Relaxed structures from a DFT study of a Ti vacancy in a stack of orthorhombic Hf0.5Zr0.5O2 between TiN(111) electrodes with 5.6 more O per nm²

They can include metastable forms and reference structures, such as a clean host or a free molecule. Learned potentials proposed many of the starting structures, and made any amorphous part.

A periodic cell (Hf36N60O162Ti79Zr36), relaxed in r2SCAN:
373
Lattice="15.1531 0 0 0 10.5307 0 -0.4786 1.3889 25.1728" pbc="T T T"
Ti 1.725 2.51 0.029
Ti 7.705 2.516 0.014
Ti 4.68 2.572 0.015
Ti 9.191 5.09 0.034
Ti 6.169 5.196 0
Ti 12.306 5.242 0.022
Ti 1.707 7.787 0.045
Ti 4.659 7.847 0.014
Ti 7.742 7.806 0.007
Ti 10.745 7.821 0.024
Ti 9.196 10.343 0.038
Ti 3.183 10.364 0.048
Ti 3.216 5.124 0.071
N 12.258 3.459 1.003
N 1.677 0.782 1.127
N 4.695 0.79 1.12
N 7.708 0.779 1.135
N 10.725 0.773 1.098
N 13.787 0.848 1.052
N 0.193 3.443 1.085
N 6.202 3.434 1.116
N 1.659 6.038 1.121
N 7.71 6.047 1.125
N 10.755 6.021 1.072
N 4.699 6.077 1.143
N 13.793 6.095 1.127
N 0.143 8.709 1.076
N 6.21 8.695 1.111
N 12.281 8.723 1.085
N 3.199 3.406 1.171
N 9.195 3.378 1.162
N 9.23 8.64 1.161
N 3.186 8.666 1.177
Ti 12.29 1.692 2.246
Ti 0.126 1.669 2.305
Ti 3.172 1.669 2.301
Ti 6.203 1.68 2.316
Ti 9.238 1.658 2.308
Ti 1.674 4.301 2.305
Ti 4.712 4.297 2.331
Ti 7.702 4.28 2.325
Ti 10.731 4.284 2.272
Ti 13.801 4.324 2.26
Ti 0.129 6.947 2.316
Ti 3.199 6.948 2.331
Ti 6.208 6.94 2.307
Ti 9.237 6.929 2.303
Ti 12.287 6.954 2.302
Ti 1.682 9.575 2.293
Ti 4.697 9.553 2.321
Ti 7.718 9.553 2.325
Ti 10.741 9.561 2.284
Ti 13.781 9.607 2.261
N 10.739 2.536 3.518
N 1.657 2.564 3.543
N 13.783 2.575 3.511
N 0.144 5.197 3.531
N 12.277 5.191 3.52
N 1.65 7.821 3.542
N 10.766 7.81 3.543
N 13.791 7.834 3.526
N 0.143 10.485 3.517
N 12.278 10.468 3.514
N 4.712 2.529 3.559
N 7.72 2.526 3.576
N 3.178 5.186 3.562
N 6.204 5.164 3.574
N 9.235 5.163 3.557
N 4.698 7.807 3.578
N 7.724 7.793 3.574
N 6.203 10.425 3.57
N 9.23 10.425 3.56
N 3.178 10.453 3.559
Ti 12.228 3.416 4.701
Ti 0.14 8.783 4.732
Ti 1.65 0.835 4.791
Ti 4.688 0.777 4.824
Ti 7.708 0.756 4.821
Ti 10.756 0.784 4.791
Ti 13.779 0.827 4.775
Ti 3.222 3.398 4.764
Ti 6.225 3.391 4.841
Ti 9.23 3.426 4.805
Ti 0.143 3.497 4.81
Ti 4.695 6.04 4.811
Ti 7.708 6.031 4.825
Ti 10.761 6.048 4.786
Ti 13.831 6.046 4.83
Ti 1.612 6.053 4.83
Ti 6.214 8.648 4.835
Ti 3.153 8.691 4.809
Ti 9.247 8.677 4.8
Ti 12.306 8.709 4.77
N 12.284 1.72 5.949
N 1.666 4.321 5.934
N 10.776 4.337 5.947
N 13.751 4.304 5.932
N 0.151 7.001 5.936
N 10.769 9.594 5.938
N 6.196 1.619 6.039
N 9.253 1.65 5.979
N 0.138 1.696 5.995
N 3.164 1.714 5.963
N 7.732 4.248 6.042
N 4.654 4.298 6.001
N 6.193 6.881 6.032
N 9.262 6.914 5.981
N 3.177 6.962 5.973
N 12.286 6.968 5.956
N 7.734 9.513 6.039
N 1.652 9.591 5.96
N 4.669 9.552 5.988
N 13.791 9.571 5.973
Ti 1.682 2.637 7.036
Ti 10.784 2.605 7.032
Ti 13.782 2.658 7.04
Ti 12.299 5.208 7.03
Ti 10.784 7.876 7.04
Ti 12.25 10.478 7.03
Ti 7.737 2.446 7.111
Ti 4.656 2.563 7.096
Ti 6.191 5.104 7.106
Ti 3.054 5.227 7.051
Ti 9.268 5.181 7.09
Ti 7.737 7.714 7.109
Ti 1.651 7.805 7.063
Ti 4.681 7.838 7.094
Ti 13.843 7.766 7.076
Ti 0.153 10.433 7.069
Ti 6.189 10.361 7.111
Ti 9.274 10.439 7.089
Ti 3.141 10.508 7.052
O 1.609 0.873 8.327
O 10.765 0.867 8.264
O 3.154 3.506 8.278
O 12.283 3.5 8.312
O 10.759 6.155 8.271
O 3.182 8.785 8.274
O 12.323 8.769 8.288
O 1.793 6.188 8.408
O 7.563 0.628 8.517
O 4.567 0.652 8.519
O 13.954 0.737 8.516
O 6.354 3.238 8.52
O 9.356 3.266 8.514
O 4.605 5.904 8.496
O 7.562 5.881 8.503
O 6.356 8.519 8.528
O 9.359 8.537 8.496
O -0.002 8.69 8.518
O -0.113 3.31 8.576
O 13.916 6.117 8.571
Hf 13.505 4.413 9.732
Hf 0.453 6.963 9.702
Hf 0.45 1.751 9.803
Hf 13.463 9.639 9.78
Hf 5.857 1.558 9.895
Hf 8.033 4.182 9.869
Hf 5.846 6.812 9.893
Hf 8.024 9.457 9.853
Hf 10.624 1.936 10.004
Hf 3.256 4.602 10.007
Hf 10.589 7.163 10.03
Hf 3.297 9.819 10.032
O 1.834 3.164 10.649
O 12.058 5.761 10.623
O 1.84 8.42 10.65
O 12.085 11.05 10.627
O 9.237 5.728 10.717
O 9.305 11.053 10.748
O 4.583 3.128 10.761
O 12.037 3.232 10.841
O 4.613 8.394 10.79
O 12.016 8.493 10.817
O 1.91 0.607 10.878
O 7.209 2.591 10.941
O 6.641 5.189 10.889
O 1.864 5.869 10.914
O 7.224 7.827 10.927
O 6.699 10.483 10.938
O 14.509 8.419 11.144
O 14.561 11.045 11.142
O 14.518 3.164 11.172
O 9.485 3.281 11.244
O 14.547 5.785 11.161
O 4.407 5.928 11.234
O 9.442 8.619 11.181
O 4.439 0.655 11.255
Zr 13.049 1.898 12.141
Zr 3.067 2.105 12.084
Zr 10.867 4.671 12.083
Zr 13.058 7.172 12.141
Zr 3.055 7.363 12.094
Zr 10.854 9.991 12.057
Zr 0.867 4.529 12.186
Zr 0.895 9.79 12.163
O 10.647 6.79 12.273
Zr 8.439 1.674 12.406
Zr 5.454 4.312 12.406
Zr 8.454 7.003 12.41
Zr 5.452 9.606 12.442
O 1.648 3.042 13.445
O 11.823 3.18 13.398
O 12.402 5.62 13.373
O 7.082 5.755 13.409
O 6.892 8.381 13.431
O 11.905 8.517 13.407
O 12.29 10.964 13.416
O 2.107 11.088 13.447
O 6.865 3.111 13.454
O 2.121 5.833 13.453
O 1.643 8.318 13.451
O 7.023 11.011 13.453
O 4.312 2.645 13.691
O 4.327 7.92 13.693
O 9.604 10.521 13.662
O 9.666 5.181 13.773
O 14.189 2.421 13.898
O 14.199 7.679 13.884
O -0.24 10.336 13.889
O -0.196 5.044 13.952
O 9.209 2.554 14.075
O 4.712 5.226 14.083
O 9.201 7.853 14.123
O 4.685 10.497 14.116
Hf 10.907 1.585 14.608
Hf 10.933 6.855 14.553
Hf 0.717 1.544 14.706
Hf 5.819 1.626 14.736
Hf 3.023 4.228 14.651
Hf 8.098 4.235 14.714
Hf 13.247 4.167 14.669
Hf 0.72 6.815 14.711
Hf 5.845 6.877 14.713
Hf 3.01 9.489 14.668
Hf 8.091 9.522 14.725
Hf 13.245 9.472 14.68
O 12.193 5.596 15.849
O 11.848 2.949 15.9
O 11.84 8.22 15.893
O 12.191 10.85 15.92
O 1.743 2.941 15.962
O 6.783 2.99 16.003
O 2.099 5.575 15.98
O 7.132 5.62 15.963
O 1.75 8.203 15.973
O 6.79 8.259 15.987
O 2.081 10.839 15.986
O 7.126 10.895 15.984
O 9.832 6.344 16.338
O 9.815 1.06 16.366
O 4.119 3.694 16.399
O 14.243 8.945 16.438
O 4.114 8.964 16.413
O -0.299 1.026 16.461
O 4.777 1.116 16.516
O 9.141 3.726 16.467
O 14.218 3.677 16.466
O -0.284 6.301 16.464
O 4.786 6.383 16.484
O 9.135 9.021 16.485
Zr 8.192 1.943 17.243
Zr 13.194 1.92 17.213
Zr 10.827 4.589 17.153
Zr 8.22 7.202 17.236
Zr 13.201 7.205 17.177
Zr 10.815 9.841 17.214
Zr 3.108 1.951 17.283
Zr 0.724 4.559 17.262
Zr 5.746 4.584 17.262
Zr 3.123 7.207 17.273
Zr 0.72 9.827 17.294
Zr 5.746 9.844 17.261
O 12.192 5.848 18.412
O 11.821 3.213 18.458
O 7.134 5.898 18.521
O 11.847 8.477 18.461
O 12.183 11.119 18.523
O 7.139 11.151 18.533
O 1.753 3.256 18.577
O 6.804 3.268 18.576
O 2.081 5.88 18.569
O 1.77 8.52 18.584
O 6.79 8.527 18.58
O 2.071 11.159 18.584
O 14.246 2.526 18.94
O 9.78 5.195 18.869
O 14.246 7.836 18.929
O 9.191 2.543 18.98
O 4.144 2.587 19.023
O -0.316 5.187 18.982
O 4.712 5.203 18.988
O 4.157 7.848 19.013
O 9.206 7.826 18.961
O -0.309 10.443 19.032
O 9.792 10.447 18.96
O 4.721 10.468 18.999
Hf 13.153 4.265 19.693
Hf 10.89 6.899 19.715
Hf 0.698 1.666 19.819
Hf 5.812 1.666 19.771
Hf 10.842 1.657 19.764
Hf 3.085 4.295 19.84
Hf 8.204 4.301 19.786
Hf 0.69 6.921 19.771
Hf 5.817 6.927 19.774
Hf 3.123 9.546 19.839
Hf 8.168 9.54 19.796
Hf 13.162 9.517 19.757
O 12.165 5.597 20.927
O 11.835 2.974 21.035
O 11.812 8.249 21.023
O 7.1 5.577 21.073
O 7.106 10.853 21.079
O 12.196 10.924 21.13
O 1.697 2.978 21.169
O 6.76 2.982 21.18
O 2.066 5.623 21.168
O 6.795 8.214 21.201
O 1.679 8.25 21.182
O 2.117 10.872 21.172
O 14.202 3.636 21.345
O 9.703 6.246 21.282
O 9.222 3.62 21.437
O -0.353 6.344 21.413
O 4.724 6.285 21.412
O 14.157 8.965 21.425
O 9.73 11.519 21.397
O 4.747 11.56 21.428
O 4.117 3.645 21.546
O 9.208 8.882 21.47
O -0.312 11.547 21.523
O 4.127 8.878 21.55
Zr 8.194 1.926 22.236
Zr 10.815 9.81 22.221
Zr 3.146 1.926 22.266
Zr 13.266 2.056 22.335
Zr 10.84 4.674 22.287
Zr 3.129 7.112 22.311
Zr 8.219 7.093 22.281
Zr 0.598 9.798 22.265
Zr 0.455 4.694 22.362
Zr 5.69 4.679 22.388
Zr 5.687 9.92 22.393
Zr 13.259 7.25 22.517
O 11.7 6.257 23.315
O 14.056 5.473 23.615
O 11.838 3.188 23.733
O 11.852 8.778 23.714
O -0.292 3.015 23.821
O 9.551 5.302 23.786
O 7.015 5.826 23.751
O -0.261 8.392 23.816
O 7.173 11.005 23.777
O 5.719 3.187 23.902
O 1.446 5.693 23.915
O 4.217 5.705 23.858
O 5.715 8.473 23.928
O 1.221 10.904 23.929
O 4.217 10.952 23.863
O 13.318 11.157 23.884
O 8.653 2.843 23.994
O 2.73 2.965 23.985
O 8.717 8.183 23.978
O 2.712 8.268 23.973
O 10.223 10.889 23.958
Ti 13.393 4.002 25.081
Ti -0.357 6.622 25.109
Ti 13.306 9.21 25.107
Ti -0.298 11.892 25.145
Ti 10.172 3.905 25.164
Ti 5.72 11.847 25.161
Ti 11.774 11.87 25.152
